Relaxed crystal structures

MnFeAl2 (Fm-3m), relaxed in PBE:
{"group": "Fm-3m", "cell": {"a": 5.835}, "sites": [["Al", "8c", 0.25, 0.25, 0.25], ["Mn", "4a", 0, 0, 0], ["Fe", "4b", 0.5, 0.5, 0.5]]}
